Relaxed point defects in Ta2W2O11 (R-3m)

Each is one defect in a periodic cell, named by the atoms that it adds and removes. Nearby atoms may have rearranged, and its site needn't be the most stable one. Unless it was free, the lattice is the bulk crystal's, which may come from another functional.

F in place of one O atom (FO43Ta8W8, charge -1), loosely relaxed in r2SCAN+rVV10:
60
Lattice="-5.644 -3.2586 8.3274 0 6.5172 8.3274 -5.644 3.2586 -8.3274" pbc="T T T"
O -5.649 4.666 -6.508
Ta -5.643 3.271 -5.133
O -5.715 1.673 -4.036
O -8.421 3.199 -2.075
O -7.141 5.678 -1.869
O -4.23 5.706 -1.907
O -5.68 8.235 -1.867
O -2.862 3.315 -1.838
O -6.918 0.765 -1.63
W -8.469 1.628 -1.28
W -5.68 6.536 -1.266
W -2.767 1.616 -1.248
O -5.858 3.27 -0.442
O -9.117 2.008 0.395
O -2.856 1.561 0.477
O -5.618 6.492 0.466
W -5.576 3.289 1.268
O -3.966 4.02 1.671
O -5.7 1.611 1.882
O -9.684 4.174 1.854
O -4.245 8.78 2.048
O -6.897 4.193 2.057
Ta -2.859 4.899 3.121
Ta -5.65 -0.005 3.161
Ta -8.465 4.884 3.202
O -4.279 5.745 4.004
O -4.242 0.827 4.123
O -1.395 0.917 4.13
O -2.903 3.296 4.139
O -1.461 5.728 4.119
O -9.856 0.835 4.166
O -7.044 0.803 4.198
O -8.425 3.247 4.18
O -7.143 5.804 4.292
Ta -2.823 1.656 5.107
Ta -8.455 1.623 5.185
Ta -5.662 6.535 5.193
O -9.795 7.308 6.24
O -5.538 4.861 6.358
O -4.174 7.248 6.411
O -6.903 -2.429 6.492
O -4.174 2.34 6.48
O -7.144 2.441 6.512
W -5.619 3.222 7.08
O -5.787 0.079 7.785
O -2.741 4.85 7.868
O -8.596 5.044 7.863
O -5.58 3.374 8.806
W -5.16 -0.28 9.352
W -8.452 4.832 9.582
W -2.829 4.886 9.602
O -8.331 3.084 10.031
O -2.798 3.223 10.249
O -7.045 5.784 10.177
O -4.306 5.754 10.17
F -6.727 0.628 10.343
O -1.373 5.684 10.258
O -5.676 4.876 12.449
O -4.299 2.371 12.477
Ta -5.675 3.23 13.432

F in place of one O atom (FO43Ta8W8, atomic moments summing to 0.9 μB), loosely relaxed in r2SCAN+rVV10:
60
Lattice="-5.644 -3.2586 8.3274 0 6.5172 8.3274 -5.644 3.2586 -8.3274" pbc="T T T"
Ta -5.644 3.269 -5.131
O -5.728 1.68 -4.018
O -8.412 3.197 -2.073
O -7.141 5.677 -1.873
O -4.229 5.7 -1.914
O -5.676 8.236 -1.874
O -2.878 3.32 -1.844
O -6.937 0.758 -1.611
W -8.48 1.634 -1.275
W -2.766 1.62 -1.261
W -5.676 6.536 -1.275
O -5.856 3.262 -0.434
O -9.112 2 0.401
O -2.867 1.564 0.46
O -5.61 6.489 0.453
W -5.578 3.287 1.274
O -3.968 4.022 1.68
O -0.015 1.403 1.814
O -9.68 4.175 1.839
O -5.692 1.608 1.884
O -6.894 4.203 2.059
O -4.248 8.78 2.056
Ta -2.88 4.915 3.118
Ta -5.643 -0.004 3.161
Ta -8.465 4.891 3.201
O -4.295 5.746 4.003
O -4.233 0.826 4.126
O -1.393 0.915 4.135
O -2.895 3.302 4.132
O -1.47 5.726 4.123
O -9.853 0.835 4.155
O -7.038 0.802 4.202
O -8.422 3.25 4.174
O -7.144 5.806 4.291
Ta -2.82 1.673 5.1
Ta -8.452 1.626 5.178
Ta -5.67 6.543 5.203
O -9.791 7.305 6.246
O -5.552 4.866 6.358
O -4.169 7.241 6.394
O -6.9 -2.429 6.483
O -4.174 2.314 6.484
O -7.139 2.436 6.51
W -5.615 3.219 7.068
O -5.791 0.075 7.796
O -2.735 4.854 7.875
O -8.581 5.056 7.881
O -5.592 3.365 8.79
W -5.17 -0.278 9.365
W -8.45 4.83 9.595
W -2.828 4.887 9.606
O -8.304 3.077 10.03
O -2.793 3.219 10.246
O -7.047 5.779 10.188
O -4.306 5.761 10.169
O -1.37 5.68 10.268
F -6.716 0.626 10.353
O -5.665 4.872 12.445
O -4.301 2.375 12.47
Ta -5.686 3.227 13.425

F in place of one O atom (FO120Ta22W22, charge +1), relaxed in r2SCAN+rVV10:
165
Lattice="-11.2881 -3.2586 8.3274 -2.822 -11.405 -8.3274 11.2881 -9.7757 0" pbc="T T T"
W 2.828 -17.932 -7.054
W 0.011 -13.041 -7.066
O 1.359 -17.088 -6.452
O -4.201 -12.197 -6.469
O -1.459 -12.193 -6.48
O 1.474 -12.193 -6.458
O -2.829 -9.829 -6.472
O 4.285 -17.073 -6.444
O 7.009 -17.065 -6.446
O 0 -14.727 -6.445
Ta 0.014 -16.302 -5.159
Ta 5.64 -16.286 -5.153
Ta -2.826 -11.411 -5.192
Ta 2.837 -11.414 -5.164
Ta 2.805 -21.195 -5.141
O 4.224 -20.362 -4.169
O 5.639 -17.921 -4.167
O -4.234 -15.494 -4.175
O -1.412 -15.493 -4.179
O 4.234 -15.468 -4.159
O -2.82 -13.04 -4.197
O -4.231 -10.593 -4.189
O -1.412 -10.595 -4.198
O 1.422 -10.582 -4.19
O 4.24 -10.602 -4.157
O 0.003 -8.146 -4.175
O 1.411 -20.365 -4.126
O 0.026 -17.921 -4.136
O 1.406 -15.473 -4.146
O 7.058 -15.507 -4.122
O -8.458 -13.033 -4.122
O 2.815 -13.03 -4.15
O -1.422 -5.73 -4.116
Ta -2.819 -14.67 -3.209
Ta 2.823 -14.662 -3.157
Ta -5.644 -9.782 -3.203
Ta 0.004 -9.785 -3.213
Ta 0.046 -19.519 -3.104
Ta 8.456 -14.726 -3.099
O -4.277 -18.752 -1.864
O 4.322 -18.779 -1.858
O -8.476 -16.252 -1.853
O 2.854 -16.251 -1.874
O -2.818 -16.219 -1.88
O -4.187 -13.864 -1.918
O -1.456 -13.867 -1.913
O 4.187 -13.88 -1.863
O -5.63 -11.373 -1.918
O -0.004 -11.38 -1.933
O 5.637 -11.35 -1.854
O -4.258 -9.02 -1.898
O -1.374 -9.021 -1.903
O 1.335 -9.014 -1.875
O 4.258 -9.003 -1.866
O 0.008 -21.113 -1.838
O 1.393 -18.762 -1.823
O -1.345 -18.736 -1.839
O -9.837 -13.878 -1.84
O -7.131 -13.903 -1.789
O 1.491 -13.907 -1.813
O 7.096 -13.893 -1.841
O -2.827 -6.459 -1.774
O 2.79 -6.478 -1.85
O -1.475 -4.11 -1.828
W -5.638 -13.042 -1.27
W 0.005 -13.046 -1.278
W -2.815 -8.186 -1.252
W -2.821 -17.897 -1.249
W 2.875 -17.923 -1.234
W -11.294 -13.026 -1.228
W 5.639 -13.037 -1.235
W 2.79 -8.171 -1.249
W -0.028 -3.254 -1.208
F -2.818 -11.415 -0.578
O -2.823 -21.152 -0.466
O -11.276 -16.313 -0.468
O -5.601 -16.272 -0.452
O 8.424 -11.431 -0.459
O 5.647 -6.54 -0.456
O -0.002 -16.245 -0.433
O -8.435 -11.382 -0.442
O 2.781 -11.417 -0.431
O -0.032 -6.558 -0.435
O -5.667 -6.543 -0.431
O -8.471 -17.936 0.497
O -2.829 -17.871 0.483
O 2.891 -17.909 0.497
O -11.294 -13.023 0.501
O -5.492 -12.96 0.457
O -0.12 -12.961 0.45
O 5.625 -13.039 0.496
O -2.815 -8.348 0.474
O 2.782 -8.189 0.482
O 8.437 -8.146 0.5
O -0.033 -3.258 0.521
W -2.821 -21.168 1.263
W -5.608 -16.275 1.278
W -0.021 -16.261 1.297
W -8.446 -11.385 1.288
W -2.825 -11.409 1.288
W 2.784 -11.406 1.299
W 8.44 -11.421 1.272
W -5.67 -6.539 1.3
W -0.012 -6.548 1.296
O -1.359 -20.322 1.88
O -5.617 -17.958 1.904
O -0.023 -17.952 1.909
O -7.082 -15.438 1.868
O -4.163 -15.407 1.901
O -1.478 -15.399 1.904
O 1.44 -15.432 1.918
O -8.445 -13.076 1.883
O 2.794 -13.09 1.916
O -2.822 -13.026 1.943
O -6.966 -10.565 1.9
O -4.229 -10.598 1.933
O -1.421 -10.602 1.938
O 1.309 -10.577 1.911
O 4.246 -10.563 1.917
O 6.98 -10.578 1.89
O -9.905 -10.53 1.901
O -5.625 -8.23 1.911
O -0.03 -8.239 1.913
O 5.63 -8.208 1.897
O -7.124 -5.693 1.928
O -4.204 -5.693 1.895
O -1.478 -5.71 1.896
O 1.455 -5.704 1.901
O -2.842 -3.331 1.89
Ta 2.814 -14.658 3.222
Ta -11.297 -9.764 3.177
Ta -2.845 -4.898 3.187
Ta -2.822 -14.724 3.268
Ta -5.698 -9.75 3.26
Ta 0.045 -9.748 3.266
O -2.822 -16.32 4.228
O -4.233 -13.851 4.195
O -1.416 -13.851 4.206
O 1.403 -13.847 4.216
O -5.648 -11.408 4.19
O -0.015 -11.403 4.206
O -7.079 -8.957 4.227
O -4.237 -8.971 4.196
O -1.42 -8.967 4.195
O -9.899 -8.945 4.196
O 1.42 -8.95 4.236
O -8.491 -6.514 4.217
O -2.844 -6.523 4.187
O -7.059 -4.066 4.2
O -4.233 -4.068 4.199
Ta -5.655 -13.042 5.185
Ta -0.009 -13.03 5.208
Ta -8.522 -8.131 5.225
Ta -2.828 -8.144 5.192
Ta -5.645 -3.258 5.202
O -0.018 -14.605 6.5
O -1.376 -12.252 6.498
O -4.299 -12.248 6.479
O 1.349 -12.237 6.491
O -2.823 -9.716 6.485
O -9.85 -7.368 6.52
O -7.122 -7.378 6.493
O -4.193 -7.37 6.482
W -2.841 -11.404 7.096
W -5.657 -6.531 7.095

N in place of one O atom (NO43Ta8W8, charge +1, atomic moments summing to 1.3 μB), loosely relaxed in r2SCAN+rVV10:
60
Lattice="-5.644 -3.2586 8.3274 0 6.5172 8.3274 -5.644 3.2586 -8.3274" pbc="T T T"
Ta -5.665 3.219 -5.087
O -4.23 4.069 -4.164
O -5.779 1.671 -3.985
O -8.393 3.196 -2.092
O -7.146 5.678 -1.882
O -4.231 5.7 -1.913
O -2.859 3.333 -1.846
O -6.93 0.748 -1.578
W -8.468 1.632 -1.291
W -2.756 1.641 -1.256
W -5.68 6.54 -1.283
O -5.85 3.269 -0.441
O -9.045 1.957 0.396
O -5.616 6.513 0.446
O -2.855 1.612 0.467
W -5.615 3.288 1.271
O -4.025 4.046 1.718
O -0.01 1.431 1.811
O -5.701 1.601 1.862
O -6.961 4.186 2.037
O -4.279 8.839 2.034
Ta -2.907 4.94 3.121
Ta -5.65 0.009 3.158
Ta -8.444 4.927 3.239
O -4.345 5.745 4.049
O -4.243 0.852 4.125
O -1.4 0.93 4.107
O -2.872 3.312 4.124
O -1.505 5.759 4.134
O -7.055 0.819 4.182
O -8.475 3.254 4.152
O -7.155 5.78 4.345
Ta -2.831 1.691 5.101
Ta -8.469 1.634 5.163
Ta -5.653 6.524 5.26
O -9.772 7.283 6.233
O -5.569 4.892 6.439
O -0.033 4.977 6.432
O -4.164 7.261 6.397
O -6.884 -2.417 6.505
O -4.179 2.299 6.49
O -7.131 2.446 6.476
W -5.621 3.21 7.077
O -5.795 0.076 7.825
O -2.766 4.85 7.884
O -8.568 5.067 7.888
O -5.639 3.278 8.801
W -5.153 -0.277 9.394
W -8.477 4.848 9.599
W -2.826 4.895 9.614
O -8.335 3.092 10.042
O -4.049 0.941 10.108
O -7.06 5.76 10.2
O -4.308 5.756 10.178
N -6.754 0.657 10.337
O -2.783 3.231 10.271
O -1.365 5.708 10.255
O -4.34 2.372 12.422
O -5.666 4.891 12.461
Ta -5.698 3.244 13.427

N in place of one O atom (NO43Ta8W8, charge +2, atomic moments summing to 0.7 μB), loosely relaxed in r2SCAN+rVV10:
60
Lattice="-5.644 -3.2586 8.3274 0 6.5172 8.3274 -5.644 3.2586 -8.3274" pbc="T T T"
Ta -5.643 3.288 -5.124
O -5.653 1.686 -4.085
O -7.013 4.104 -4.067
O -4.124 0.835 -1.954
O -7.139 5.632 -1.752
O -5.729 8.196 -1.76
O -6.88 0.921 -1.661
O -1.306 0.839 -1.543
W -2.801 1.765 -1.293
W -5.619 6.462 -1.279
W -8.462 1.649 -1.152
N -5.307 3.358 -0.792
O -6.342 3.505 0.077
O -5.439 6.394 0.432
O -3.177 2.037 0.513
O -8.61 1.676 0.562
W -4.869 2.769 1.084
O -5.622 1.314 1.733
O -8.23 6.261 1.746
O -0.143 1.631 1.912
O -4.355 8.979 1.86
O -2.921 6.387 1.958
O -1.486 4.165 2.091
O -4.345 4.029 2.179
Ta -8.681 5.035 3.212
Ta -5.619 -0.116 3.265
Ta -2.86 4.973 3.389
O -8.228 3.322 3.879
O -9.802 0.9 4.018
O -4.159 0.816 4.08
O -6.941 0.911 4.129
O -7.241 5.854 4.235
O -2.784 3.3 4.295
O -4.373 5.704 4.25
O -5.681 -1.588 4.441
O -1.561 5.871 4.414
Ta -8.403 1.772 4.972
Ta -2.833 1.626 5.206
Ta -5.78 6.556 5.206
O -8.398 0.032 6.184
O -9.833 2.504 6.198
O -4.288 2.436 6.398
O -7.189 2.481 6.415
O -2.96 0.048 6.503
O -5.694 5.022 6.527
O -9.822 7.186 6.506
W -5.713 3.295 7.062
O -2.852 4.979 7.927
O -5.977 0.025 7.955
O -8.387 4.849 7.958
O -5.656 3.182 8.787
W -2.79 4.777 9.635
W -5.737 0.065 9.669
W -8.519 4.826 9.681
O -4.172 0.866 10.171
O -1.428 5.737 10.272
O -4.286 5.449 10.363
O -7.066 5.602 10.406
O -4.428 2.431 12.516
Ta -5.709 3.286 13.731

N in place of one O atom (NO43Ta8W8, atomic moments summing to 0.7 μB), loosely relaxed in r2SCAN+rVV10:
60
Lattice="-5.644 -3.2586 8.3274 0 6.5172 8.3274 -5.644 3.2586 -8.3274" pbc="T T T"
Ta -5.669 3.27 -5.144
O -5.892 1.702 -4.07
O -4.288 4.05 -4.077
O -8.353 3.2 -2.056
O -7.069 5.64 -1.908
O -2.858 3.376 -1.779
O -6.854 0.679 -1.65
W -8.38 1.57 -1.305
W -2.793 1.645 -1.291
W -5.65 6.534 -1.259
O -5.726 3.254 -0.44
O -2.941 1.505 0.426
O -8.614 1.739 0.402
O -5.645 6.489 0.47
W -5.617 3.276 1.287
O -9.685 4.132 1.738
O -11.132 1.493 1.829
O -4.055 4.008 1.799
O -4.272 -0.709 1.877
O -5.728 1.6 1.922
O -6.969 4.226 1.988
O -4.24 8.836 2.077
Ta -5.661 -0.004 3.178
Ta -8.494 4.876 3.178
Ta -2.872 4.909 3.197
O -4.399 5.823 3.918
O -1.459 0.971 4.017
O -8.471 3.199 4.096
O -7.109 0.716 4.196
O -4.288 0.862 4.186
O -2.965 3.354 4.29
O -7.21 5.738 4.31
O -1.546 5.78 4.252
Ta -2.833 1.638 5.149
Ta -5.684 6.533 5.128
Ta -8.478 1.621 5.17
O -4.154 7.304 6.244
O -5.478 4.876 6.299
O -9.793 7.236 6.311
O -9.801 2.497 6.449
O -7.06 2.453 6.382
O -6.9 -2.375 6.493
O -0.068 4.977 6.492
O -4.132 2.269 6.59
W -5.582 3.243 7.034
O -5.885 0.098 7.875
O -2.85 4.813 7.876
O -8.573 4.982 7.898
O -5.698 3.385 8.752
W -5.518 -0.054 9.568
W -8.454 4.829 9.618
W -2.826 4.923 9.604
O -8.357 3.095 10.09
O -1.327 5.753 10.143
O -7.004 5.716 10.195
O -2.826 3.277 10.315
N -6.947 0.759 10.389
O -4.379 2.288 12.438
O -5.599 4.856 12.453
Ta -5.656 3.248 13.477

N in place of one O atom (NO43Ta8W8, charge +3), loosely relaxed in r2SCAN+rVV10:
60
Lattice="-5.644 -3.2586 8.3274 0 6.5172 8.3274 -5.644 3.2586 -8.3274" pbc="T T T"
Ta -5.667 3.075 -5.165
O -7.064 3.916 -4.189
O -4.241 3.894 -4.174
O -5.657 8.118 -2.023
O -4.182 0.861 -1.876
O -4.227 5.586 -1.876
O -6.961 0.941 -1.598
W -8.537 1.745 -1.313
W -5.708 6.456 -1.339
W -2.695 1.687 -1.214
O -5.984 3.408 -0.377
O -5.692 6.554 0.386
O -2.852 1.707 0.495
O -8.994 2.079 0.454
W -5.73 3.257 1.325
O -1.315 -0.664 1.707
O -5.773 1.507 1.719
O -4.18 4.041 1.873
O -0.062 1.714 2.083
O -7.092 4.077 2.17
O -8.213 6.561 2.208
Ta -5.673 0.008 3.152
Ta -3.066 4.978 3.24
Ta -8.403 4.967 3.43
O -2.521 3.258 3.849
O -4.239 0.952 3.974
O -7.08 0.911 4.082
O -8.736 3.229 4.13
O -1.587 5.831 4.127
O -5.746 7.984 4.185
O -5.706 -1.54 4.273
O -4.416 5.538 4.341
O -7.174 5.626 4.66
Ta -2.756 1.705 4.906
Ta -8.556 1.58 5.089
Ta -5.673 6.55 5.467
O -4.256 2.558 6.123
O -3.009 0.032 6.211
O -7.034 2.555 6.317
O -9.791 7.248 6.343
O -1.562 2.371 6.366
O -8.355 0.101 6.451
O -1.295 7.183 6.598
O -5.617 4.969 6.82
W -5.589 3.191 7.065
O -5.903 -0.322 7.773
O -8.396 4.864 7.87
O -2.973 4.538 7.975
O -5.503 2.57 8.832
W -5.057 -0.375 9.272
W -8.489 4.777 9.584
W -2.783 4.853 9.665
N -5.459 1.588 9.846
O -4.091 1.197 9.976
O -8.439 3.025 10.112
O -7.048 5.601 10.234
O -9.939 5.681 10.168
O -4.291 5.633 10.251
O -4.368 2.475 12.396
Ta -5.767 3.244 13.432

One O vacancy (O43Ta8W8, charge +2), loosely relaxed in HSE06:
59
Lattice="-5.644 -3.2586 8.3274 0 6.5172 8.3274 -5.644 3.2586 -8.3274" pbc="T T T"
Ta -5.709 3.081 -5.166
O -4.416 4.153 -4.319
O -6.989 5.659 -2.047
O -8.372 3.415 -1.857
O -9.958 0.7 -1.764
O -1.469 0.836 -1.825
O -7.194 0.905 -1.814
O -4.307 0.99 -1.506
W -5.529 6.46 -1.388
W -2.747 1.891 -1.249
W -8.666 1.793 -1.116
O -5.31 3.451 -0.283
O -2.048 2.707 0.244
O -5.619 6.462 0.326
O -8.299 1.641 0.547
W -5.626 3.341 1.401
O -5.512 1.61 1.841
O -7.188 4.118 1.89
O -2.815 6.322 2.112
O -4.305 4.193 2.267
Ta -5.658 0.009 3.143
Ta -8.43 5.026 3.191
Ta -3.018 5.009 3.582
O -7.212 0.876 3.778
O -1.55 0.633 4.041
O -8.703 3.35 3.988
O -2.631 3.223 4.052
O -4.323 0.865 4.204
O -1.393 5.711 4.245
O -5.718 -1.523 4.281
O -7.047 5.702 4.306
O -5.638 8.081 4.294
O -4.232 5.693 4.733
Ta -8.579 1.687 4.824
Ta -2.783 1.595 5.081
Ta -5.798 6.578 5.549
O -6.955 2.468 5.844
O -8.415 -0.053 5.937
O -4.206 2.539 6.337
O -9.683 2.34 6.363
O -11.22 4.896 6.359
O -5.832 4.909 6.803
W -5.764 3.083 6.966
O -2.943 4.911 7.848
O -4.795 -0.427 7.897
O -8.467 4.54 8.002
O -6.096 2.136 8.446
W -5.742 -0.024 9.291
W -2.82 4.865 9.55
W -8.454 4.72 9.705
O -2.871 3.152 10.093
O -1.302 5.691 10.061
O -5.796 -1.533 10.187
O -6.926 5.53 10.158
O -4.221 5.729 10.249
O -4.639 0.905 10.303
O -9.889 5.652 10.272
O -4.196 2.67 12.442
Ta -5.598 3.301 13.508

One O vacancy (O43Ta8W8, charge +1, atomic moments summing to 0.8 μB), loosely relaxed in HSE06:
59
Lattice="-5.644 -3.2586 8.3274 0 6.5172 8.3274 -5.644 3.2586 -8.3274" pbc="T T T"
Ta -5.637 3.189 -5.125
O -7.042 3.928 -4.088
O -2.813 3.31 -1.968
O -7.109 5.697 -1.953
O -4.195 5.672 -1.996
O -7.134 0.872 -1.883
O -5.648 8.21 -1.932
O -4.365 0.843 -1.717
W -8.603 1.732 -1.268
W -2.817 1.662 -1.298
W -5.633 6.515 -1.349
O -5.588 3.33 -0.408
O -8.581 1.723 0.446
O -2.616 1.774 0.412
O -5.594 6.481 0.372
W -5.62 3.297 1.306
O -5.637 1.594 1.839
O -7.098 4.119 1.891
O -0.128 1.632 2.03
O -4.145 4.116 1.972
Ta -5.627 -0.007 3.128
Ta -8.42 4.922 3.213
Ta -2.962 4.962 3.342
O -2.607 3.196 3.956
O -9.85 0.782 4.102
O -7.032 0.813 4.1
O -4.205 0.824 4.078
O -8.443 3.256 4.111
O -6.993 5.681 4.221
O -9.78 5.768 4.229
O -5.575 8.082 4.207
O -4.2 5.645 4.459
Ta -8.454 1.624 5.069
Ta -2.796 1.64 5.071
Ta -5.734 6.57 5.348
O -4.201 2.566 6.216
O -1.475 7.26 6.289
O -7.087 2.414 6.355
O -4.398 -2.4 6.468
O -2.947 0.154 6.457
O -5.753 5.002 6.626
W -5.655 3.247 7.007
O -5.625 -0.015 7.939
O -8.48 4.786 7.92
O -2.776 4.858 7.884
O -5.619 2.995 8.712
W -5.647 -0.01 9.647
W -8.475 4.814 9.633
W -2.801 4.87 9.601
O -2.799 3.191 10.224
O -9.927 5.685 10.215
O -7.023 5.692 10.183
O -4.275 5.724 10.151
O -1.348 5.712 10.226
O -8.428 3.114 10.274
O -4.325 0.919 10.366
O -6.957 2.36 12.359
O -5.633 4.885 12.438
Ta -5.641 3.255 13.431

One O vacancy (O43Ta8W8), loosely relaxed in HSE06:
59
Lattice="-5.644 -3.2586 8.3274 0 6.5172 8.3274 -5.644 3.2586 -8.3274" pbc="T T T"
Ta -5.654 3.26 -5.167
O -7.044 3.887 -4.031
O -4.277 0.783 -1.951
O -2.877 3.313 -1.962
O -4.211 5.681 -1.973
O -1.382 0.79 -1.949
O -7.114 5.672 -1.862
O -5.649 8.206 -1.887
O -9.956 0.821 -1.792
O -8.523 3.327 -1.803
W -8.424 1.613 -1.297
W -2.837 1.637 -1.33
W -5.636 6.515 -1.302
O -5.593 3.232 -0.416
O -8.281 1.541 0.411
O -2.887 1.606 0.387
O -5.561 6.491 0.419
W -5.603 3.265 1.301
O -5.613 1.591 1.924
O -7.105 4.085 1.852
O -4.102 4.07 1.896
O -0.301 1.688 2.078
Ta -5.62 -0.005 3.181
Ta -2.723 4.841 3.18
Ta -8.468 4.893 3.151
O -9.867 0.821 4.091
O -2.633 3.15 4.073
O -8.473 3.251 4.094
O -6.968 5.654 4.058
O -5.532 8.08 4.052
O -5.612 -1.625 4.179
O -7.032 0.815 4.158
O -4.205 0.793 4.166
O -4.128 5.564 4.225
O -9.726 5.798 4.271
Ta -8.461 1.63 5.099
Ta -5.6 6.49 5.066
Ta -2.795 1.593 5.163
O -7.03 7.311 6.253
O -4.207 2.443 6.356
O -7.136 2.459 6.377
O -5.67 4.955 6.405
W -5.664 3.275 7
O -8.408 4.864 7.918
O -2.814 4.897 7.874
O -6.3 0.369 8.23
O -5.645 3.313 8.718
W -8.461 4.863 9.634
W -2.827 4.884 9.593
W -5.915 0.148 9.881
O -8.403 3.162 10.246
O -2.81 3.191 10.172
O -4.282 5.726 10.211
O -1.364 5.711 10.203
O -9.916 5.771 10.163
O -7.019 5.707 10.262
O -4.437 1.024 10.4
O -6.896 2.372 12.41
Ta -5.583 3.27 13.495

Te in place of one Ta atom (O44Ta7TeW8, charge +1), relaxed in r2SCAN+rVV10:
60
Lattice="-5.644 -3.2586 8.3274 0 6.5172 8.3274 -5.644 3.2586 -8.3274" pbc="T T T"
O -5.663 4.884 -6.187
Te -5.631 3.241 -5.175
O -4.166 3.881 -4.201
O -6.919 3.952 -4.016
O -4.21 0.846 -2.023
O -6.955 0.888 -1.933
O -4.248 5.603 -1.947
O -5.616 8.179 -1.913
O -1.302 0.766 -1.842
O -7.159 5.69 -1.83
W -8.456 1.643 -1.281
W -2.77 1.631 -1.284
W -5.653 6.506 -1.276
O -5.678 3.263 -0.468
O -8.491 1.556 0.448
O -2.874 1.56 0.442
O -5.578 6.554 0.454
W -5.607 3.244 1.258
O -10.096 -0.67 1.779
O -4.113 4.077 1.816
O -5.618 1.548 1.857
O -7.035 4.109 1.925
O -8.374 6.516 1.932
O -7.102 -0.766 1.956
O -1.389 -0.606 1.969
O -2.895 6.54 1.97
Ta -5.624 0.007 3.179
Ta -8.45 4.86 3.174
Ta -2.823 4.863 3.176
O -5.621 8.076 3.982
O -4.123 0.745 4.091
O -8.568 3.197 4.09
O -2.707 3.185 4.082
O -6.992 0.852 4.193
O -4.278 5.568 4.177
O -7.087 5.656 4.236
O -1.449 5.713 4.184
Ta -5.635 6.518 5.143
Ta -8.469 1.604 5.151
Ta -2.78 1.605 5.151
O -4.235 2.465 6.263
O -7.156 2.512 6.375
O -9.858 7.267 6.38
O -8.398 0.083 6.483
O -2.905 0.097 6.507
O -5.619 5.042 6.519
W -5.655 3.302 6.987
O -5.683 -0.146 7.923
O -8.413 4.86 7.925
O -2.755 4.876 7.914
O -5.588 3.171 8.703
W -5.614 0.004 9.639
W -8.551 4.938 9.641
W -2.797 4.926 9.636
O -4.122 0.883 10.083
O -4.344 5.655 10.147
O -7.032 0.942 10.179
O -4.269 2.414 12.417
O -5.647 4.888 12.485
Ta -5.635 3.247 13.455

Te in place of one Ta atom (O44Ta7TeW8, charge -1), loosely relaxed in r2SCAN+rVV10:
60
Lattice="-5.644 -3.2586 8.3274 0 6.5172 8.3274 -5.644 3.2586 -8.3274" pbc="T T T"
Te -5.613 3.233 -5.176
O -5.886 1.727 -3.909
O -4.44 4.193 -3.908
O -7.018 5.62 -2.073
O -8.399 3.276 -2.049
O -9.947 0.827 -1.828
O -4.31 0.835 -1.79
O -2.862 3.33 -1.796
O -5.687 8.195 -1.838
O -1.385 0.787 -1.738
O -4.091 5.759 -1.659
O -7.046 0.654 -1.635
W -8.47 1.679 -1.234
W -2.853 1.659 -1.161
W -5.682 6.492 -1.249
O -5.76 3.338 -0.416
O -8.519 1.907 0.478
O -5.898 6.421 0.464
O -2.915 1.7 0.567
W -5.699 3.299 1.317
O -5.688 1.599 1.89
O -4.225 4.143 1.896
O -7.114 4.121 2.041
Ta -5.741 0 3.17
Ta -2.868 4.977 3.181
Ta -8.511 4.919 3.289
O -1.48 0.821 3.949
O -7.257 0.763 4.058
O -4.322 0.842 4.126
O -2.884 3.316 4.126
O -4.289 5.874 4.105
O -5.737 -1.593 4.232
O -1.485 5.768 4.239
O -8.551 3.294 4.285
O -7.117 5.717 4.317
Ta -2.839 1.638 5.04
Ta -8.515 1.632 5.216
Ta -5.673 6.555 5.237
O -6.919 2.203 6.298
O -4.167 2.405 6.352
O -5.381 4.912 6.373
W -5.632 3.247 7.038
O -7.509 4.293 7.601
O -5.64 0.08 7.871
O -2.911 4.789 7.861
O -5.414 3.085 8.763
O -9.625 5.581 8.948
W -8.156 4.708 9.2
W -5.652 0.132 9.606
W -2.919 4.847 9.594
O -7.023 5.748 10.138
O -1.484 5.753 10.11
O -5.693 -1.536 10.204
O -7.128 0.97 10.226
O -8.525 3.241 10.184
O -4.379 5.711 10.215
O -4.171 0.903 10.28
O -2.82 3.207 10.327
O -4.304 2.489 12.566
Ta -5.701 3.299 13.577

Te in place of one Ta atom (O44Ta7TeW8, atomic moments summing to 1 μB), relaxed in r2SCAN+rVV10:
60
Lattice="-5.644 -3.2586 8.3274 0 6.5172 8.3274 -5.644 3.2586 -8.3274" pbc="T T T"
Te -5.63 3.23 -5.215
O -4.108 3.829 -4.161
O -6.955 3.915 -3.97
O -4.219 0.872 -2.031
O -4.251 5.612 -1.954
O -9.86 0.757 -1.898
O -6.956 0.907 -1.946
O -5.62 8.188 -1.851
O -1.313 0.776 -1.808
O -7.164 5.7 -1.831
W -8.44 1.663 -1.27
W -2.79 1.651 -1.27
W -5.656 6.494 -1.265
O -5.674 3.27 -0.451
O -8.42 1.585 0.459
O -2.93 1.583 0.452
O -5.585 6.484 0.464
W -5.61 3.246 1.279
O -1.457 -0.637 1.789
O -5.623 1.554 1.884
O -4.123 4.076 1.852
O -7.085 -0.76 1.972
O -7.033 4.107 1.951
O -8.366 6.507 1.977
O -2.914 6.533 2.009
Ta -5.625 -0.007 3.189
Ta -8.463 4.864 3.191
Ta -2.805 4.874 3.189
O -5.649 8 3.948
O -4.122 0.737 4.091
O -8.584 3.178 4.077
O -2.681 3.177 4.067
O -5.641 -1.638 4.19
O -6.966 0.852 4.222
O -4.266 5.533 4.22
O -1.44 5.709 4.229
O -7.089 5.608 4.274
Ta -8.467 1.598 5.142
Ta -2.778 1.605 5.136
Ta -5.632 6.506 5.134
O -4.256 2.476 6.245
O -7.147 2.521 6.383
O -8.391 0.104 6.525
O -2.912 0.116 6.534
O -5.629 5.052 6.558
W -5.655 3.309 7.006
O -5.676 -0.028 7.854
O -8.29 4.771 7.877
O -2.875 4.782 7.855
O -5.569 3.145 8.727
W -5.616 0.126 9.576
W -8.49 4.903 9.59
W -2.864 4.883 9.583
O -10.019 5.81 9.935
O -4.097 0.944 10.078
O -4.381 5.654 10.146
O -7.063 1.017 10.161
O -5.659 -1.496 10.347
O -4.269 2.403 12.475
Ta -5.633 3.252 13.508
